Relaxed structures: R-3m B6P(01-12) on Pmc21 AlInN2(100) [wurtzite (11-20)]

1 cell of B6P(01-12) on 1 of AlInN2(100), with [01-1-1] along [001]; the film is strained by +2.6% and −3.5% in the plane and +0.4% along its normal. The learned potential PET-MAD placed the film on the substrate, for up to three pairs of terminations. DFT then relaxed up to 6 Å on each side of the interface, with the rest of the substrate held and the rest of the film rigid, and the same atoms of each slab alone.

The interface (12 Al, 60 B, 12 In, 24 N and 10 P atoms), relaxed in r2SCAN+rVV10:
118
Lattice="5.3682 0 0 0 5.7621 0 0 0 51.2" pbc="T T F"
In 2.756 0.914 6.796
N 4.811 1.071 6.754
N 2.125 4.695 6.757
In 0.07 4.851 6.794
Al 5.357 1.951 8.316
N 1.869 2.113 8.3
N 4.555 3.653 8.299
Al 2.674 3.813 8.316
In 2.675 1.01 9.979
N 4.859 1.095 9.982
N 2.175 4.669 9.984
In 5.359 4.753 9.98
Al 0.011 1.957 11.615
N 1.888 2.109 11.615
N 4.572 3.653 11.615
Al 2.695 3.805 11.615
In 2.688 1.014 13.259
N 4.87 1.093 13.259
In 0.004 4.748 13.259
N 2.185 4.669 13.259
Al 0.011 1.957 14.903
N 1.888 2.109 14.903
N 4.572 3.653 14.903
Al 2.695 3.805 14.903
In 2.688 1.014 16.547
N 4.87 1.093 16.547
In 0.004 4.748 16.547
N 2.185 4.669 16.547
Al 0.011 1.957 18.191
N 1.888 2.109 18.191
N 4.572 3.653 18.191
Al 2.695 3.805 18.191
In 2.688 1.014 19.835
N 4.87 1.093 19.835
In 0.004 4.748 19.835
N 2.185 4.669 19.835
Al 2.699 3.794 21.408
Al 0.019 1.953 21.477
N 1.907 2.091 21.536
N 4.581 3.657 21.512
N 2.095 4.776 22.882
N 4.857 1.068 23.107
In 5.314 4.745 23.221
In 2.674 1.054 23.275
Al 2.539 3.933 24.418
Al 0.005 1.92 24.695
N 4.387 3.514 24.749
N 1.819 2.233 24.899
B 3.892 3.623 26.183
B 2.298 2.709 26.298
B 2.317 4.52 26.348
P 4.871 0.74 26.768
B 3.784 2.22 27.234
B 3.792 5.001 27.209
B 1.204 3.618 27.524
B 4.789 3.613 27.712
B 2.197 2.229 27.982
B 2.208 4.996 27.986
P 1.126 0.733 28.329
B 3.679 2.698 28.913
B 3.689 4.543 28.914
B 2.175 3.617 29.033
B 0.297 0.739 30.056
B 4.16 1.655 30.182
B 4.163 5.582 30.183
P 1.333 3.62 30.747
B 0.28 2.096 31.112
B 0.281 5.144 31.112
B 3.062 0.738 31.397
B 1.283 0.739 31.596
B 4.064 2.094 31.881
B 4.067 5.144 31.881
P 3.014 3.62 32.243
B 0.185 1.655 32.819
B 0.183 5.583 32.817
B 4.041 0.738 32.937
B 2.179 3.621 33.961
B 0.67 2.703 34.08
B 0.665 4.535 34.078
P 3.206 0.739 34.655
B 2.155 2.263 35.017
B 2.153 4.977 35.017
B 4.936 3.619 35.302
B 3.157 3.62 35.501
B 0.573 2.263 35.786
B 0.569 4.975 35.786
P 4.888 0.739 36.148
B 2.057 2.702 36.722
B 2.059 4.537 36.724
B 0.546 3.619 36.842
B 4.053 0.739 37.866
B 2.538 1.654 37.983
B 2.544 5.584 37.985
P 5.079 3.62 38.56
B 4.027 2.096 38.921
B 4.028 5.144 38.921
B 1.442 0.738 39.207
B 5.03 0.739 39.406
B 2.443 2.094 39.691
B 2.446 5.144 39.691
P 1.389 3.619 40.053
B 3.928 1.66 40.621
B 3.928 5.579 40.62
B 2.435 0.739 40.732
B 0.53 3.62 41.772
B 4.394 2.701 41.898
B 4.391 4.538 41.895
P 1.638 0.74 42.455
B 0.521 2.207 42.785
B 0.52 5.035 42.782
B 3.273 3.621 43.115
B 1.53 3.622 43.285
B 4.254 2.176 43.596
B 4.258 5.065 43.593
P 3.12 0.738 44.13
B 0.354 2.811 44.363
B 0.356 4.434 44.36
B 4.335 3.623 44.474

The strained slab of R-3m B6P(01-12) alone (60 B and 10 P atoms), relaxed in r2SCAN+rVV10:
70
Lattice="5.3682 0 0 0 5.7621 0 0 0 32" pbc="T T F"
B 3.717 3.606 6.894
B 2.348 2.81 7.033
B 2.348 4.403 7.033
P 4.974 0.725 7.253
B 3.813 2.162 7.776
B 3.813 5.051 7.776
B 1.179 3.606 8.137
B 4.792 3.606 8.272
B 2.188 2.192 8.611
B 2.187 5.021 8.611
P 1.068 0.726 8.932
B 3.681 2.687 9.492
B 3.681 4.525 9.493
B 2.186 3.606 9.635
B 0.292 0.726 10.662
B 4.158 1.643 10.776
B 4.158 5.57 10.775
P 1.331 3.607 11.345
B 0.273 2.083 11.709
B 0.274 5.131 11.709
B 3.055 0.725 11.994
B 1.276 0.726 12.194
B 4.056 2.081 12.479
B 4.06 5.131 12.479
P 3.007 3.607 12.84
B 0.178 1.643 13.417
B 0.176 5.57 13.415
B 4.034 0.725 13.534
B 2.172 3.608 14.559
B 0.663 2.69 14.678
B 0.658 4.523 14.676
P 3.199 0.726 15.252
B 2.147 2.25 15.614
B 2.146 4.964 15.614
B 4.929 3.606 15.899
B 3.15 3.607 16.099
B 0.566 2.251 16.384
B 0.562 4.962 16.384
P 4.88 0.726 16.745
B 2.049 2.689 17.32
B 2.052 4.524 17.322
B 0.539 3.606 17.439
B 4.046 0.726 18.464
B 2.531 1.641 18.581
B 2.537 5.571 18.583
P 5.072 3.607 19.157
B 4.02 2.083 19.519
B 4.021 5.131 19.519
B 1.434 0.725 19.804
B 5.023 0.726 20.003
B 2.436 2.081 20.288
B 2.439 5.131 20.288
P 1.382 3.606 20.651
B 3.921 1.647 21.218
B 3.921 5.566 21.218
B 2.428 0.726 21.33
B 0.523 3.607 22.369
B 4.387 2.688 22.495
B 4.384 4.525 22.493
P 1.631 0.728 23.052
B 0.514 2.195 23.382
B 0.513 5.022 23.379
B 3.266 3.608 23.713
B 1.523 3.61 23.883
B 4.247 2.163 24.194
B 4.251 5.053 24.19
P 3.113 0.725 24.727
B 0.347 2.799 24.961
B 0.349 4.421 24.958
B 4.327 3.61 25.072

The interface (12 Al, 60 B, 12 In, 24 N and 10 P atoms), relaxed in r2SCAN+rVV10:
118
Lattice="5.3682 0 0 0 5.7621 0 0 0 51.2" pbc="T T F"
N 1.823 2.096 6.704
N 4.508 3.668 6.702
Al 0.074 2.176 7.017
Al 2.759 3.588 7.018
In 2.658 0.976 8.288
In 5.342 4.79 8.289
N 4.833 1.093 8.41
N 2.15 4.671 8.411
Al 0.015 1.969 10.046
N 1.902 2.084 9.998
N 4.587 3.679 9.997
Al 2.7 3.794 10.046
In 2.688 1.014 11.659
N 4.87 1.093 11.659
In 0.004 4.748 11.659
N 2.185 4.669 11.659
Al 0.011 1.957 13.303
N 1.888 2.109 13.303
N 4.572 3.653 13.303
Al 2.695 3.805 13.303
In 2.688 1.014 14.947
N 4.87 1.093 14.947
In 0.004 4.748 14.947
N 2.185 4.669 14.947
Al 0.011 1.957 16.591
N 1.888 2.109 16.591
N 4.572 3.653 16.591
Al 2.695 3.805 16.591
In 2.688 1.014 18.235
N 4.87 1.093 18.235
In 0.004 4.748 18.235
N 2.185 4.669 18.235
Al 0.011 1.957 19.879
N 1.888 2.109 19.879
N 4.572 3.653 19.879
Al 2.695 3.805 19.879
In 2.711 1.015 21.491
N 4.876 1.04 21.506
N 2.182 4.692 21.548
In 0.004 4.708 21.553
Al 0.04 1.871 23.147
N 1.87 2.153 23.053
N 4.535 3.537 23.119
Al 2.691 3.806 23.152
N 4.924 0.857 24.756
In 2.783 1.276 24.767
In 4.941 4.492 24.972
N 2.536 4.79 25.008
B 5.312 1.279 26.184
B 1.504 2.048 26.315
B 5.363 2.963 26.476
P 2.329 4.823 26.686
B 1.377 0.617 27.234
B 1.424 3.353 27.374
B 4.184 2.013 27.584
B 2.401 1.969 27.83
B 5.155 0.606 27.944
B 5.204 3.356 28.127
P 4.097 4.859 28.33
B 1.281 1.006 28.962
B 1.307 2.853 29.033
B 5.159 1.937 29.092
B 3.269 4.839 30.091
B 1.756 5.731 30.234
B 1.778 3.906 30.26
P 4.307 1.944 30.803
B 3.258 0.425 31.166
B 3.259 3.473 31.166
B 0.672 4.829 31.451
B 4.261 4.83 31.651
B 1.674 0.422 31.936
B 1.677 3.473 31.936
P 0.624 1.949 32.297
B 3.161 3.912 32.872
B 3.163 5.746 32.874
B 1.651 4.829 32.991
B 5.157 1.949 34.016
B 3.648 1.032 34.135
B 3.643 2.864 34.133
P 0.816 4.83 34.709
B 5.133 0.592 35.071
B 5.132 3.306 35.071
B 2.546 1.948 35.356
B 0.767 1.949 35.556
B 3.551 0.592 35.841
B 3.547 3.303 35.841
P 2.498 4.83 36.202
B 5.035 1.031 36.777
B 5.037 2.865 36.779
B 3.525 1.948 36.896
B 1.663 4.83 37.921
B 0.154 3.913 38.04
B 0.148 5.745 38.038
P 2.689 1.949 38.614
B 1.637 0.425 38.976
B 1.638 3.473 38.976
B 4.42 4.829 39.261
B 2.64 4.83 39.461
B 0.053 0.422 39.746
B 0.057 3.473 39.745
P 4.367 1.947 40.108
B 1.538 3.908 40.675
B 1.538 5.751 40.675
B 0.045 4.83 40.787
B 3.508 1.949 41.826
B 2.004 1.029 41.953
B 2.002 2.867 41.95
P 4.617 4.831 42.509
B 3.499 0.536 42.839
B 3.498 3.364 42.836
B 0.883 1.95 43.17
B 4.508 1.951 43.34
B 1.868 3.394 43.648
B 1.865 0.505 43.651
P 0.73 4.829 44.184
B 3.332 1.14 44.418
B 3.334 2.763 44.415
B 1.945 1.952 44.529
